Relaxed point defects in BaKInPtTe4 (I4/mcm)

Each is one defect in a periodic cell, named by the atoms that it adds and removes. Nearby atoms may have rearranged, and its site needn't be the most stable one. Unless it was free, the lattice is the bulk crystal's, which may come from another functional.

One Te vacancy (Ba6In6K6Pt6Te23, charge +2), relaxed in r2SCAN:
47
Lattice="4.1346 4.1346 7.7479 -8.2693 8.2693 0 -12.4039 -4.1346 7.7479" pbc="T T T"
Te -1.463 2.67 1.916
Te -6.925 5.473 1.877
In -4.108 0.033 3.802
In -8.314 4.093 3.87
Ba -4.236 4.162 3.883
Ba -8.259 8.15 3.89
In -4.127 8.288 3.909
In -0.231 3.88 4.009
Te -2.73 1.42 5.813
Te -1.28 5.615 5.839
Te -9.564 -2.74 5.914
Te -6.952 2.733 5.889
Te -15.159 2.846 5.927
Te 1.488 2.831 5.853
Te -9.675 5.449 5.894
Te -5.502 6.907 5.9
Te -13.711 6.967 5.856
Te -11.231 1.166 6.059
Pt -12.642 -0.275 7.665
K -8.204 -0.027 7.725
Pt -4.07 0.072 7.703
Pt -8.321 4.078 7.737
K -4.135 4.136 7.719
K -12.424 4.189 7.722
Pt 0.108 4.234 7.67
K -8.269 8.279 7.721
K -16.486 0.116 7.802
K -20.539 4.18 7.799
Pt -16.481 4.212 7.787
Pt -4.158 8.25 7.775
Te -1.344 5.519 9.521
Te -6.875 11.064 9.532
Te -2.707 1.428 9.557
Te -6.95 2.717 9.591
Te -15.112 2.828 9.647
Te -9.687 5.445 9.589
Te -5.538 6.871 9.599
Te -13.69 6.99 9.563
Te -17.865 5.582 9.65
In -8.34 4.058 11.573
Ba -4.128 4.138 11.601
Ba -8.265 8.282 11.592
In -12.317 8.361 11.601
Ba -8.028 -0.072 11.693
Ba -12.479 4.384 11.684
Te -9.749 2.647 13.561
Te -15.172 5.494 13.709

One Te vacancy (Ba6In6K6Pt6Te23, charge -2), loosely relaxed in r2SCAN:
47
Lattice="4.1346 4.1346 7.7479 -8.2693 8.2693 0 -12.4039 -4.1346 7.7479" pbc="T T T"
K -0.121 0.16 0.039
Te -6.88 5.55 1.868
Te -1.301 2.868 1.968
Ba -8.329 0.024 3.907
In -4.174 -0.023 3.87
Ba -4.008 4.118 3.859
In -8.245 4.192 3.879
Ba -8.302 8.46 3.867
Te -1.3 5.428 5.75
Te -9.631 -2.765 5.919
Te -2.819 1.338 5.921
Te -15.181 2.714 5.89
Te -6.894 2.776 5.878
Te 1.35 2.768 5.867
Te -9.648 5.51 5.904
Te -13.817 6.879 5.912
Te -5.478 6.937 5.886
Te -11.109 1.322 5.959
Pt -12.651 -0.086 7.602
Pt -8.289 4.105 7.745
Pt -0.011 4.127 7.712
K -4.073 4.19 7.714
K -8.259 8.281 7.74
K -8.416 0.074 7.817
K -12.383 4.009 7.792
Pt -16.507 4.15 7.769
K 0.118 8.102 7.765
Pt -12.439 8.235 7.767
Pt -4.123 8.287 7.776
Te -2.793 1.338 9.62
Te -6.912 2.736 9.589
Te -15.139 2.772 9.613
Te -9.683 5.434 9.623
Te -1.397 5.489 9.597
Te -17.882 5.568 9.635
Te -13.798 6.869 9.62
Te -5.498 6.923 9.634
Te -6.935 11.036 9.6
In -11.796 0.408 11.167
In -16.487 4.171 11.639
In -12.431 8.236 11.644
Ba -8.27 8.215 11.646
Ba -8.269 -0.06 11.738
Ba -12.417 4.09 11.714
In -8.283 4.074 11.662
Te -9.802 2.584 13.401
Te -15.135 5.519 13.703

One Te vacancy (Ba6In6K6Pt6Te23, charge +1, atomic moments summing to 0.5 μB), relaxed in r2SCAN:
47
Lattice="4.1346 4.1346 7.7479 -8.2693 8.2693 0 -12.4039 -4.1346 7.7479" pbc="T T T"
Te -6.901 5.5 1.881
Te -1.384 2.742 1.989
In -4.126 0.015 3.816
In -8.28 4.126 3.876
Ba -4.15 4.138 3.893
Ba -8.272 8.246 3.896
In -4.118 8.28 3.91
Te 1.402 2.818 5.783
Te -1.299 5.528 5.766
Te -9.597 -2.754 5.921
Te -2.768 1.37 5.867
Te -6.936 2.743 5.895
Te -15.17 2.805 5.926
Te -9.658 5.461 5.902
Te -13.755 6.927 5.861
Te -5.492 6.914 5.914
Te -11.201 1.215 6.061
Pt 0.061 4.194 7.634
Pt -12.64 -0.235 7.687
Pt -4.123 0.018 7.719
K -4.131 4.136 7.728
K -12.425 4.183 7.74
K -8.275 8.279 7.732
K -12.383 -4.087 7.791
K -16.49 0.004 7.788
K -8.244 -0.007 7.751
Pt -8.31 4.084 7.753
Pt -16.502 4.179 7.781
Pt -4.144 8.263 7.786
Te -1.346 5.504 9.518
Te -6.896 11.07 9.524
Te -2.754 1.381 9.575
Te -6.945 2.723 9.612
Te -15.134 2.797 9.633
Te -9.682 5.442 9.608
Te -17.873 5.549 9.643
Te -13.744 6.94 9.6
Te -5.522 6.887 9.621
In -12.187 0.192 11.421
In -8.316 4.079 11.612
Ba -4.137 4.139 11.617
In -12.364 8.313 11.62
Ba -8.265 8.274 11.61
Ba -8.109 -0.085 11.709
Ba -12.481 4.29 11.699
Te -9.746 2.649 13.556
Te -15.168 5.496 13.708

One Te vacancy (Ba6In6K6Pt6Te23, charge -1, atomic moments summing to 0.7 μB), relaxed in r2SCAN:
47
Lattice="4.1346 4.1346 7.7479 -8.2693 8.2693 0 -12.4039 -4.1346 7.7479" pbc="T T T"
K -0.117 0.1 0.045
K -4.041 3.993 0.032
Te -6.883 5.521 1.866
Te -1.284 2.847 1.991
Ba -8.298 0.016 3.891
In -4.158 -0.011 3.852
Ba -12.398 4.111 3.884
Ba -4.027 4.114 3.869
In -8.247 4.17 3.877
Ba -8.297 8.39 3.875
Te 1.335 2.791 5.806
Te -1.308 5.448 5.766
Te -9.634 -2.774 5.92
Te -2.81 1.334 5.914
Te -15.177 2.759 5.919
Te -6.895 2.77 5.886
Te -9.648 5.499 5.895
Te -13.798 6.904 5.903
Te -5.491 6.919 5.897
Te -11.121 1.303 5.97
Pt -12.579 -0.156 7.637
Pt -8.293 4.104 7.739
Pt -0.002 4.129 7.693
K -4.08 4.178 7.716
K -8.257 8.303 7.729
K -8.383 0.06 7.803
K -12.393 4.068 7.783
Pt -16.515 4.154 7.771
Pt -12.432 8.248 7.77
Pt -4.128 8.273 7.771
Te -2.783 1.352 9.619
Te -6.931 2.743 9.6
Te -15.148 2.777 9.619
Te -9.676 5.438 9.606
Te -17.881 5.533 9.624
Te -1.383 5.487 9.572
Te -13.796 6.885 9.626
Te -5.503 6.916 9.628
Te -6.925 11.033 9.581
In -11.87 0.472 11.228
In -16.515 4.148 11.647
In -8.299 4.086 11.644
In -12.416 8.253 11.638
Ba -8.25 -0.067 11.731
Ba -12.456 4.115 11.703
Te -9.771 2.624 13.466
Te -15.152 5.499 13.689

One Ba vacancy (Ba5In6K6Pt6Te24, charge -2), relaxed in r2SCAN:
47
Lattice="4.1346 4.1346 7.7479 -8.2693 8.2693 0 -12.4039 -4.1346 7.7479" pbc="T T T"
K -8.267 8.252 0.396
Te -1.388 2.853 1.809
Te -6.844 5.438 1.83
Ba -8.254 0.013 3.871
In -4.048 -0.024 3.864
In 0.026 4.045 3.871
Ba -4.125 4.132 3.868
In -8.267 4.222 3.865
In -4.236 8.264 3.87
Te -11.02 1.389 5.842
Te -1.354 5.515 5.839
Te -9.626 -2.763 5.892
Te -2.847 1.392 5.919
Te -15.153 2.765 5.854
Te -6.917 2.766 5.874
Te 1.43 2.846 5.937
Te -9.7 5.407 5.919
Te -5.451 6.839 5.904
Te -13.779 6.892 5.871
K -8.276 8.249 7.333
Pt -4.203 0.015 7.749
Pt -12.411 0.075 7.729
K -12.448 4.12 7.717
Pt -8.304 4.068 7.743
K -4.119 4.15 7.738
Pt -16.481 4.174 7.736
Pt -0.022 4.159 7.733
Pt -4.057 8.183 7.741
K -0.016 8.25 7.736
K -8.26 0.038 7.76
Te -6.994 10.977 9.54
Te -11.023 1.377 9.619
Te -2.788 1.359 9.577
Te -15.18 2.79 9.608
Te -6.885 2.753 9.625
Te -9.645 5.478 9.583
Te -1.371 5.485 9.633
Te -17.838 5.553 9.56
Te -13.789 6.887 9.632
Te -5.484 6.902 9.606
Ba -8.263 8.261 11.513
Ba -12.413 4.12 11.618
In -8.273 4.132 11.614
In -12.407 8.28 11.613
Ba -8.26 -0.008 11.722
Te -15.181 5.476 13.626
Te -9.618 2.787 13.653

One Ba vacancy (Ba5In6K6Pt6Te24, charge -1, atomic moments summing to 0.7 μB), relaxed in r2SCAN:
47
Lattice="4.1346 4.1346 7.7479 -8.2693 8.2693 0 -12.4039 -4.1346 7.7479" pbc="T T T"
K -8.261 8.273 0.353
Te -1.371 2.863 1.812
Te -6.865 5.434 1.82
Ba -8.258 0.01 3.881
In -4.059 -0.022 3.871
Ba -4.118 4.129 3.883
In 0.034 4.062 3.873
In -8.281 4.209 3.869
In -4.22 8.26 3.87
Te -11.021 1.385 5.848
Te -15.159 2.753 5.849
Te -1.365 5.516 5.838
Te -9.62 -2.765 5.898
Te -2.865 1.391 5.933
Te -6.908 2.77 5.873
Te 1.413 2.847 5.948
Te -9.697 5.401 5.923
Te -5.437 6.842 5.911
Te -13.781 6.887 5.87
K -8.274 8.236 7.331
Pt -4.203 0.005 7.75
Pt -12.4 0.065 7.731
K -12.451 4.109 7.716
Pt -8.295 4.067 7.744
Pt -16.483 4.157 7.732
Pt -0.026 4.178 7.734
Pt -4.079 8.207 7.74
K -8.26 0.047 7.76
K -4.111 4.154 7.758
Te -7.002 11 9.528
Te -11.016 1.378 9.617
Te -2.79 1.353 9.578
Te -15.185 2.774 9.603
Te -6.882 2.757 9.626
Te -17.826 5.538 9.554
Te -9.637 5.478 9.578
Te -1.37 5.504 9.639
Te -13.78 6.873 9.623
Te -5.492 6.905 9.602
Ba -8.273 8.249 11.52
Ba -12.402 4.12 11.611
In -8.272 4.13 11.615
In -12.412 8.275 11.612
Ba -8.267 0.008 11.718
Te -15.185 5.484 13.626
Te -9.614 2.782 13.659
K -12.41 4.12 15.473

One Pt vacancy (Ba6In6K6Pt5Te24, charge -2), loosely relaxed in r2SCAN:
47
Lattice="4.1346 4.1346 7.7479 -8.2693 8.2693 0 -12.4039 -4.1346 7.7479" pbc="T T T"
K -0.096 0.081 0.015
K -4.039 4.037 0.01
Te -6.884 5.52 1.851
Te -1.668 2.454 2.226
In -4.125 0.01 3.846
Ba -8.225 0.006 3.854
In -8.281 4.126 3.9
Ba -4.177 4.129 3.893
Ba -8.283 8.22 3.905
Te -10.737 1.68 5.523
Te 1.312 2.751 5.815
Te -1.383 5.449 5.819
Te -9.626 -2.752 5.901
Te -2.846 1.299 5.946
Te -15.152 2.775 5.897
Te -6.857 2.818 5.939
Te -9.593 5.541 5.939
Te -13.784 6.885 5.898
Te -5.458 6.94 5.887
K -8.359 0.098 7.739
K -12.301 4.048 7.737
Pt -16.536 4.132 7.747
K -4.138 4.132 7.748
Pt -0.035 4.097 7.686
Pt -4.083 8.323 7.717
Pt -8.23 4.175 7.81
Pt -12.454 8.219 7.78
K -8.271 8.266 7.751
Te -5.428 6.973 9.547
Te -2.805 1.331 9.608
Te -15.176 2.746 9.593
Te -17.917 5.495 9.595
Te -1.414 5.452 9.555
Te -13.82 6.846 9.648
Te -6.949 10.995 9.559
Te -10.948 1.457 9.666
Te -6.881 2.822 9.674
Te -9.582 5.512 9.683
In -12.43 -0.022 11.423
Ba -8.376 0.11 11.618
Ba -12.292 4.018 11.627
In -16.495 4.17 11.612
In -12.442 8.232 11.627
Ba -8.255 8.323 11.582
In -8.241 4.151 11.822
Te -9.721 2.669 13.579
Te -15.119 5.555 13.593

One Pt vacancy (Ba6In6K6Pt5Te24, charge -1, atomic moments summing to 0.6 μB), relaxed in r2SCAN:
47
Lattice="4.1346 4.1346 7.7479 -8.2693 8.2693 0 -12.4039 -4.1346 7.7479" pbc="T T T"
Te -6.894 5.514 1.857
Te -1.618 2.518 2.112
In -4.132 0.003 3.839
Ba -8.23 0.04 3.864
In -8.27 4.134 3.908
Ba -4.176 4.099 3.883
Ba -12.362 4.176 3.854
Ba -8.308 8.229 3.89
In -4.134 8.267 3.876
Te -10.786 1.622 5.628
Te 1.32 2.733 5.827
Te -1.404 5.456 5.823
Te -9.618 -2.758 5.902
Te -2.818 1.317 5.911
Te -15.158 2.774 5.903
Te -6.866 2.806 5.943
Te -9.598 5.529 5.946
Te -13.774 6.894 5.893
Te -5.485 6.92 5.903
Pt -16.536 4.132 7.75
K -4.138 4.132 7.748
Pt -0.033 4.106 7.683
K 4.03 4.206 7.733
K 0.075 8.143 7.738
K -8.269 8.267 7.747
Pt -4.11 8.292 7.747
K -8.341 0.116 7.762
K -12.294 4.059 7.76
Pt -8.235 4.164 7.812
Pt -12.423 8.244 7.753
Te -2.78 1.355 9.592
Te -15.181 2.75 9.593
Te -17.917 5.496 9.591
Te -1.404 5.462 9.552
Te -13.788 6.884 9.608
Te -5.449 6.951 9.588
Te -6.941 11.01 9.551
Te -6.86 2.816 9.672
Te -9.591 5.529 9.671
Te -10.813 1.587 10.006
In -12.465 -0.061 11.485
Ba -8.186 -0.079 11.626
Ba -12.482 4.212 11.617
In -12.401 8.267 11.613
In -8.206 4.193 11.76
Te -9.857 2.545 13.24
Te -15.154 5.514 13.633

One Pt vacancy (Ba6In6K6Pt5Te24, charge -3, atomic moments summing to 0.6 μB), loosely relaxed in r2SCAN:
47
Lattice="4.1346 4.1346 7.7479 -8.2693 8.2693 0 -12.4039 -4.1346 7.7479" pbc="T T T"
K -4.049 4.036 0.016
Te -6.873 5.518 1.849
Te -1.672 2.455 2.22
In -4.127 0.012 3.843
In -8.276 4.124 3.901
Ba -4.166 4.136 3.892
Ba -12.388 4.174 3.853
Ba -8.281 8.231 3.897
Te -10.728 1.682 5.53
Te 1.309 2.749 5.815
Te -1.405 5.463 5.787
Te -9.646 -2.729 5.853
Te -2.842 1.305 5.944
Te -15.142 2.772 5.904
Te -6.849 2.809 5.936
Te -9.603 5.555 5.909
Te -13.793 6.885 5.897
Te -5.47 6.943 5.891
K -8.355 0.099 7.734
Pt -16.536 4.131 7.747
K -12.307 4.056 7.741
K -4.14 4.131 7.747
Pt -0.046 4.099 7.684
K -8.271 8.264 7.747
Pt -4.084 8.322 7.719
Pt -8.222 4.172 7.809
K 4.044 4.211 7.753
Pt -12.454 8.219 7.776
Te -5.428 6.966 9.549
Te -2.796 1.328 9.604
Te -15.156 2.722 9.643
Te -17.925 5.499 9.589
Te -1.422 5.458 9.557
Te -13.815 6.842 9.647
Te -6.938 10.982 9.583
Te -10.934 1.463 9.668
Te -6.866 2.806 9.71
Te -9.576 5.515 9.686
In -12.434 -0.014 11.42
Ba -8.372 0.114 11.625
Ba -12.293 4.02 11.62
Ba -4.105 4.134 11.604
In -16.506 4.172 11.608
In -12.433 8.227 11.631
In -8.234 4.147 11.831
Te -9.736 2.667 13.58
Te -15.123 5.557 13.593

One In vacancy (Ba6In5K6Pt6Te24, charge -2, atomic moments summing to 0.6 μB), relaxed in r2SCAN:
47
Lattice="4.1346 4.1346 7.7479 -8.2693 8.2693 0 -12.4039 -4.1346 7.7479" pbc="T T T"
Te -1.371 2.78 1.808
Te -6.865 5.548 1.807
Te -5.539 1.359 1.984
Te -11.04 6.872 1.987
Ba -3.903 4.104 3.82
In -8.205 4.208 3.84
Ba -8.312 8.532 3.82
Ba -8.302 0.011 3.901
Ba -12.4 4.106 3.9
In -4.169 -0.033 3.974
Te 1.113 2.988 5.818
Te -1.151 5.24 5.814
Te -9.685 -2.782 5.875
Te -11.018 1.39 5.86
Te -15.185 2.721 5.874
Te -6.848 2.825 5.859
Te -9.588 5.553 5.86
Te -5.48 6.942 5.852
Te -2.809 1.329 5.987
Te -13.823 6.854 5.965
Pt -16.553 4.12 7.716
K 3.976 4.119 7.717
Pt -8.219 4.188 7.717
K -4.045 4.212 7.719
K -0.016 8.103 7.713
Pt -4.113 8.294 7.711
K -8.201 8.364 7.723
Pt -12.379 0.034 7.752
K -8.336 0.096 7.753
K -12.318 4.071 7.759
Pt -12.457 8.222 7.818
Pt -0.031 4.105 7.924
Te -15.17 2.754 9.547
Te -17.918 5.507 9.546
Te -2.802 1.341 9.65
Te -11.02 1.365 9.616
Te -6.863 2.813 9.578
Te -9.604 5.534 9.576
Te -5.47 6.943 9.602
Te -13.829 6.839 9.657
Ba -8.491 0.064 11.577
Ba -12.342 3.883 11.587
In -16.529 4.145 11.552
In -8.267 4.142 11.607
In -12.461 8.213 11.641
Te -15.172 5.495 13.584
Te -9.603 2.804 13.655

One interstitial Te atom (Ba6In6K6Pt6Te25, charge -2), loosely relaxed in r2SCAN:
49
Lattice="4.1346 4.1346 7.7479 -8.2693 8.2693 0 -12.4039 -4.1346 7.7479" pbc="T T T"
Te -6.885 5.477 1.679
Te -1.377 2.843 1.89
In -8.189 4.014 3.696
Ba -8.217 8.46 3.74
Ba -4.145 4.163 3.814
In -4.272 8.262 3.838
In -4.165 0.044 3.869
Te -9.806 5.829 4.953
Te -6.662 2.549 5.479
Te -5.643 6.869 5.828
Te -9.655 -2.76 5.923
Te -2.769 1.378 5.89
Te -15.32 2.791 5.926
Te 1.35 2.787 5.883
Te -1.528 5.522 5.873
Te -13.775 6.892 5.894
Te -10.973 1.434 5.984
Pt -4.15 -0.008 7.74
Pt -7.511 3.35 7.749
K -4.286 4.061 7.731
Pt -0.072 4.15 7.695
Pt -4.242 8.218 7.672
K -0.026 8.23 7.733
K -8.305 8.316 7.705
Pt -12.388 0.073 7.827
K -8.241 0.132 7.764
K -12.597 4.082 7.774
Pt -16.607 4.176 7.781
Te -9.349 5.078 7.765
K -4.142 12.388 7.75
Te -1.401 5.471 9.55
Te -5.6 6.808 9.517
Te -6.965 11.121 9.547
Te -2.775 1.341 9.586
Te -15.255 2.763 9.613
Te -17.958 5.625 9.609
Te -13.818 6.882 9.579
Te -11.051 1.472 9.68
Te -6.704 2.501 10.027
Te -9.99 5.626 10.542
Ba -4.112 4.098 11.62
In -12.489 8.279 11.602
Ba -8.357 8.325 11.613
Ba -8.325 -0.025 11.688
In -12.427 0.077 11.667
Ba -12.647 4.046 11.734
In -8.166 4.023 11.81
Te -15.293 5.483 13.601
Te -9.652 2.722 13.809

One interstitial Te atom (Ba6In6K6Pt6Te25, charge -1, atomic moments summing to 0.6 μB), loosely relaxed in r2SCAN:
49
Lattice="4.1346 4.1346 7.7479 -8.2693 8.2693 0 -12.4039 -4.1346 7.7479" pbc="T T T"
Te -6.952 5.498 1.732
Te -1.363 2.848 1.859
In -8.305 4.102 3.731
Ba -8.257 8.429 3.746
Ba -4.075 4.207 3.787
In -4.243 8.23 3.847
In -4.182 0.06 3.871
Te -9.887 5.848 5.154
Te -6.639 2.571 5.33
Te -5.631 6.861 5.841
Te -9.689 -2.79 5.932
Te -2.795 1.398 5.896
Te -11.017 1.473 5.937
Te -15.288 2.812 5.922
Te 1.319 2.768 5.896
Te -1.467 5.532 5.871
Te -13.823 6.925 5.892
Pt -4.199 0.025 7.741
K 4.079 4.141 7.743
K -4.161 4.154 7.732
Pt -0.067 4.159 7.71
Pt -4.269 8.219 7.707
K -8.353 8.261 7.711
K -0.049 8.286 7.744
K -8.341 0.008 7.768
Pt -12.397 0.093 7.79
Pt -7.196 3.036 7.751
Pt -16.602 4.165 7.78
K -12.451 4.18 7.767
Te -8.976 4.788 7.754
Te -2.821 1.371 9.587
Te -15.201 2.786 9.593
Te -1.384 5.514 9.552
Te -17.976 5.553 9.618
Te -5.645 6.837 9.559
Te -13.853 6.905 9.586
Te -6.982 11.108 9.564
Te -11.04 1.459 9.654
Te -6.75 2.473 10.176
Te -10.024 5.707 10.32
In -12.411 0.067 11.646
Ba -4.127 4.094 11.62
In -12.503 8.281 11.611
Ba -8.403 8.368 11.605
Ba -8.38 -0.098 11.709
Ba -12.618 4.081 11.733
In -8.284 4.137 11.77
Te -15.301 5.46 13.632
Te -9.684 2.784 13.763

One interstitial Te atom (Ba6In6K6Pt6Te25, charge -3, atomic moments summing to 0.6 μB), loosely relaxed in r2SCAN:
49
Lattice="4.1346 4.1346 7.7479 -8.2693 8.2693 0 -12.4039 -4.1346 7.7479" pbc="T T T"
Te -6.886 5.483 1.695
Te -1.375 2.853 1.898
In -8.196 3.991 3.685
Ba -4.116 4.133 3.824
In -4.275 8.259 3.833
Ba -8.247 8.486 3.757
Ba -8.22 -0.073 3.886
In -4.164 0.035 3.864
Te -9.805 5.821 4.939
Te -6.659 2.54 5.477
Te -2.75 1.389 5.844
Te -5.646 6.861 5.823
Te -9.666 -2.759 5.929
Te -15.315 2.778 5.936
Te 1.359 2.794 5.882
Te -1.526 5.53 5.88
Te -13.79 6.881 5.869
Te -10.942 1.454 5.964
Pt -7.52 3.351 7.744
K -4.282 4.033 7.736
Pt -0.068 4.154 7.702
Pt -4.248 8.214 7.678
K -0.022 8.228 7.738
Pt -12.422 8.258 7.746
K -8.311 8.338 7.705
Pt -12.384 0.083 7.811
K -8.225 0.125 7.77
K -12.581 4.098 7.778
Pt -16.611 4.17 7.781
Te -9.339 5.101 7.755
K -4.14 12.393 7.753
Te -5.62 6.792 9.51
Te -6.951 11.114 9.539
Te -2.771 1.357 9.62
Te -15.256 2.753 9.611
Te -1.404 5.482 9.55
Te -17.977 5.616 9.608
Te -13.849 6.864 9.636
Te -11.044 1.481 9.68
Te -6.707 2.507 10.024
Te -9.991 5.636 10.54
In -12.486 8.278 11.61
Ba -8.381 8.352 11.613
Ba -8.317 -0.036 11.674
In -12.424 0.089 11.669
Ba -12.665 4.064 11.719
In -8.164 4.033 11.815
Te -15.298 5.479 13.6
Te -9.656 2.709 13.788

One interstitial K atom (Ba6In6K7Pt6Te24, charge +1), relaxed in r2SCAN:
49
Lattice="4.1346 4.1346 7.7479 -8.2693 8.2693 0 -12.4039 -4.1346 7.7479" pbc="T T T"
Te -1.362 2.703 1.827
Te -6.843 5.515 1.825
Ba -8.219 0.077 3.821
In -3.952 0.179 3.797
In -0.057 3.997 3.927
Ba -4.142 4.121 3.896
Ba -12.313 4.198 3.876
In -8.211 4.196 3.857
In -4.098 8.224 3.887
Ba -8.169 8.292 3.854
Te -5.44 -1.054 5.769
Te -10.984 1.139 5.786
Te -2.659 1.465 5.911
Te 1.409 2.736 5.917
Te -6.892 2.858 5.915
Te -1.328 5.485 5.882
Te -9.538 5.664 5.85
Te -5.462 6.899 5.919
Te -9.57 -2.785 5.96
Pt -12.367 -0.101 7.736
K -8.225 0.025 7.744
Pt -4.061 0.148 7.75
K -11.147 3.553 7.741
Pt -16.616 3.928 7.748
Pt 0.048 4.14 7.746
K -4.083 4.186 7.743
K -13.794 4.84 7.726
K 0.011 8.213 7.731
Pt -4.084 8.273 7.747
Pt -8.153 4.315 7.751
K -8.202 8.332 7.759
Te -6.873 2.808 9.541
Te -2.655 1.457 9.606
Te -15.182 2.608 9.648
Te -17.827 5.432 9.578
Te -1.317 5.554 9.568
Te -5.463 6.957 9.621
Te -6.837 11.065 9.604
Te -10.98 1.118 9.699
Te -9.56 5.642 9.671
Te -13.699 7.187 9.716
In -8.318 4.023 11.563
Ba -12.392 4.095 11.608
Ba -8.217 -0.038 11.666
In -12.232 8.422 11.693
Te -9.639 2.708 13.637
Te -15.109 5.455 13.618
Te -11.03 6.759 13.574
K -16.502 8.226 15.487

One interstitial Ba atom (Ba7In6K6Pt6Te24, charge +2), relaxed in r2SCAN:
49
Lattice="4.1346 4.1346 7.7479 -8.2693 8.2693 0 -12.4039 -4.1346 7.7479" pbc="T T T"
K -8.194 8.176 0.049
K -4.098 4.031 0.092
Te -1.352 2.657 1.875
Te -6.789 5.417 1.885
In -3.814 0.02 3.819
Ba -8.099 -0.056 3.896
In -8.114 4.008 3.879
Ba -4.043 4.096 3.9
Ba -8.146 8.126 3.924
In -4.073 8.21 3.937
In -0.096 3.935 4.004
Te -11.266 1.322 5.778
Te -13.339 6.752 5.775
Te -9.647 -2.882 5.877
Te -6.656 2.684 5.877
Te 1.463 2.685 5.91
Te -9.451 5.35 5.932
Te -5.39 6.808 5.942
Te -2.566 1.294 5.958
Te -15.101 2.709 6.036
Te -1.347 5.396 6
K -8.096 8.18 7.726
K -7.436 -1.378 7.789
Pt -12.476 -0.03 7.78
K -8.886 1.168 7.771
Pt -16.621 3.982 7.81
K -4.006 4.037 7.775
Pt 0.108 4.037 7.782
Ba -12.279 4.063 7.782
Pt -7.99 4.095 7.767
Pt -12.134 8.111 7.785
Pt -4.024 8.179 7.788
Te -9.49 5.388 9.539
Te -2.582 1.312 9.599
Te -15.148 2.725 9.632
Te -5.345 6.772 9.626
Te -6.717 10.949 9.573
Te -6.694 2.693 9.696
Te -17.945 5.403 9.693
Te -1.243 5.39 9.657
Te -11.267 1.328 9.779
Te -13.344 6.765 9.796
Ba -8.09 8.178 11.442
In -8.348 3.895 11.584
Ba -8.233 -0.13 11.666
In -12.122 8.323 11.742
Ba -12.374 4.038 11.868
Te -9.62 2.628 13.716
Te -15.113 5.448 13.689

One interstitial Pt atom (Ba6In6K6Pt7Te24, charge +2), relaxed in r2SCAN:
49
Lattice="4.1346 4.1346 7.7479 -8.2693 8.2693 0 -12.4039 -4.1346 7.7479" pbc="T T T"
K -4.116 4.113 0.013
Te -6.78 5.614 1.746
Te -1.38 2.734 1.9
Ba -8.265 -0.067 3.932
In -4.161 -0.041 3.89
Ba -12.476 4.144 3.908
Ba -4.058 4.146 3.859
In -0.02 4.124 3.911
In -7.998 4.369 3.928
Ba -8.259 8.325 3.862
Te -9.681 5.468 5.813
Te -9.677 -2.796 5.885
Te -2.786 1.336 5.877
Te -15.207 2.745 5.886
Te -6.891 2.726 5.851
Te 1.343 2.762 5.934
Te -1.377 5.487 5.934
Te -13.796 6.895 5.923
Te -5.46 6.93 5.887
Te -11.078 1.351 5.982
Pt -8.434 3.975 7.616
K -8.326 -0.105 7.738
Pt -16.564 4.12 7.737
K -12.524 4.101 7.74
K -4.111 4.078 7.722
K -8.327 8.267 7.722
Pt -4.017 8.349 7.655
Pt -12.448 -0.023 7.792
Pt -4.149 -0.001 7.755
Pt -0.041 4.103 7.776
K 4.104 4.15 7.752
Te -6.976 2.779 9.532
Te -9.642 5.433 9.523
Te -11.08 1.346 9.623
Te -2.78 1.361 9.606
Te -15.173 2.77 9.585
Te -17.919 5.504 9.587
Te -1.394 5.491 9.632
Te -13.769 6.912 9.606
Te -5.181 7.137 9.591
Te -6.917 11.009 9.617
Pt -6.966 5.454 9.667
In -16.537 4.141 11.581
In -12.42 8.267 11.628
Ba -8.343 -0.022 11.654
Ba -12.446 4.081 11.656
In -8.293 4.119 11.752
Te -15.131 5.566 13.535
Te -9.685 2.743 13.685

One interstitial Pt atom (Ba6In6K6Pt7Te24, charge +1, atomic moments summing to 0.7 μB), loosely relaxed in r2SCAN:
49
Lattice="4.1346 4.1346 7.7479 -8.2693 8.2693 0 -12.4039 -4.1346 7.7479" pbc="T T T"
K -4.12 4.112 0.008
Te -6.789 5.604 1.769
Te -1.39 2.738 1.907
In -4.155 -0.027 3.891
Ba -4.071 4.129 3.876
In -0.015 4.122 3.913
In -8.029 4.351 3.945
Ba -8.276 8.319 3.875
Te -9.678 5.493 5.838
Te -9.671 -2.788 5.878
Te -2.779 1.347 5.889
Te -15.196 2.749 5.88
Te -6.885 2.724 5.863
Te 1.352 2.752 5.927
Te -1.379 5.491 5.927
Te -13.794 6.891 5.907
Te -5.457 6.938 5.897
Te -11.071 1.341 5.979
Pt -8.417 3.991 7.639
K -8.314 -0.088 7.731
Pt -16.561 4.123 7.729
K -12.503 4.102 7.729
K -4.134 4.097 7.739
K 4.105 4.142 7.747
Pt -12.419 8.259 7.749
K -8.301 8.261 7.734
Pt -4.026 8.364 7.664
Pt -12.444 -0.034 7.792
Pt -0.014 4.122 7.771
Te -6.974 2.727 9.548
Te -9.705 5.431 9.535
Te -11.08 1.34 9.622
Te -2.783 1.354 9.605
Te -15.176 2.768 9.582
Te -17.919 5.501 9.584
Te -1.38 5.489 9.624
Te -13.78 6.902 9.604
Te -5.209 7.146 9.616
Te -6.919 11.015 9.62
Pt -7.004 5.446 9.655
Ba -8.319 -0.013 11.64
In -16.536 4.141 11.584
Ba -12.436 4.092 11.644
Ba -4.162 4.112 11.643
Ba -8.292 8.243 11.63
In -12.422 8.262 11.622
In -8.292 4.125 11.722
Te -15.121 5.562 13.533
Te -9.677 2.743 13.675
